Relaxed crystal structures

InI2 (Pnna), relaxed in HSE06+D3:
{"group": "Pnna", "cell": {"a": 8.292, "b": 10.703, "c": 10.957}, "sites": [["In", "4c", 0.25, 0, 0.1759], ["In", "4d", 0.6615, 0.25, 0.25], ["I", "8e", 0.0096, 0.5491, 0.8206], ["I", "8e", 0.1533, 0.6977, 0.4605]]}

BiNbO4 (Pnna), relaxed in HSE06+D3:
{"group": "Pnna", "cell": {"a": 5.637, "b": 11.589, "c": 4.951}, "sites": [["Bi", "4c", 0.25, 0, 0.223], ["Nb", "4d", 0.6523, 0.25, 0.25], ["O", "8e", 0.083, 0.0987, 0.916], ["O", "8e", 0.1401, 0.6928, 0.0042]]}

KInBr4 (Pnna), relaxed in HSE06+D3:
{"group": "Pnna", "cell": {"a": 7.824, "b": 10.182, "c": 10.236}, "sites": [["K", "4d", 0.1777, 0.25, 0.25], ["In", "4c", 0.25, 0, 0.6799], ["Br", "8e", 0.0045, 0.5463, 0.3223], ["Br", "8e", 0.1519, 0.6912, 0.9553]]}

TlBr2 (Pnna), relaxed in HSE06+D3:
{"group": "Pnna", "cell": {"a": 8.174, "b": 10.188, "c": 10.492}, "sites": [["Tl", "4c", 0.25, 0, 0.1821], ["Tl", "4d", 0.68, 0.25, 0.25], ["Br", "8e", 0.006, 0.0526, 0.3293], ["Br", "8e", 0.144, 0.6901, 0.4567]]}

TlBr2 (Pnna), relaxed in optB86b-vdW:
{"group": "Pnna", "cell": {"a": 8.027, "b": 10.159, "c": 10.485}, "sites": [["Tl", "4c", 0.25, 0, 0.1766], ["Tl", "4d", 0.6762, 0.25, 0.25], ["Br", "8e", -0.0046, 0.0506, 0.3271], ["Br", "8e", 0.1394, 0.6962, 0.4617]]}

TaSbO4 (Pnna), relaxed in HSE06+D3:
{"group": "Pnna", "cell": {"a": 5.514, "b": 11.766, "c": 4.905}, "sites": [["Ta", "4d", 0.1232, 0.25, 0.25], ["Sb", "4c", 0.25, 0, 0.7011], ["O", "8e", 0.0797, 0.095, 0.4197], ["O", "8e", 0.1509, 0.6967, 0.5083]]}

InBr2 (Pnna), relaxed in HSE06+D3:
{"group": "Pnna", "cell": {"a": 8.06, "b": 10.193, "c": 10.394}, "sites": [["In", "4c", 0.25, 0, 0.1835], ["In", "4d", 0.6779, 0.25, 0.25], ["Br", "8e", -0.0064, 0.5517, 0.8259], ["Br", "8e", 0.1517, 0.6877, 0.4535]]}

KTlBr4 (Pnna), relaxed in HSE06+D3:
{"group": "Pnna", "cell": {"a": 7.884, "b": 10.185, "c": 10.285}, "sites": [["K", "4d", 0.1789, 0.25, 0.25], ["Tl", "4c", 0.25, 0, 0.6762], ["Br", "8e", 0.0082, 0.5453, 0.3233], ["Br", "8e", 0.145, 0.6965, 0.9582]]}

GaCl2 (Pnna), relaxed in HSE06+D3:
{"group": "Pnna", "cell": {"a": 7.231, "b": 9.53, "c": 9.464}, "sites": [["Ga", "4c", 0.25, 0, 0.1838], ["Ga", "4d", 0.6786, 0.25, 0.25], ["Cl", "8e", 0.0115, 0.0455, 0.3181], ["Cl", "8e", 0.1662, 0.678, 0.4465]]}

BaZnCl4 (Pnna), relaxed in HSE06+D3:
{"group": "Pnna", "cell": {"a": 7.211, "b": 9.751, "c": 9.427}, "sites": [["Ba", "4d", 0.181, 0.25, 0.25], ["Zn", "4c", 0.25, 0, 0.6785], ["Cl", "8e", 0.0053, 0.5383, 0.3141], ["Cl", "8e", 0.1623, 0.6857, 0.9489]]}
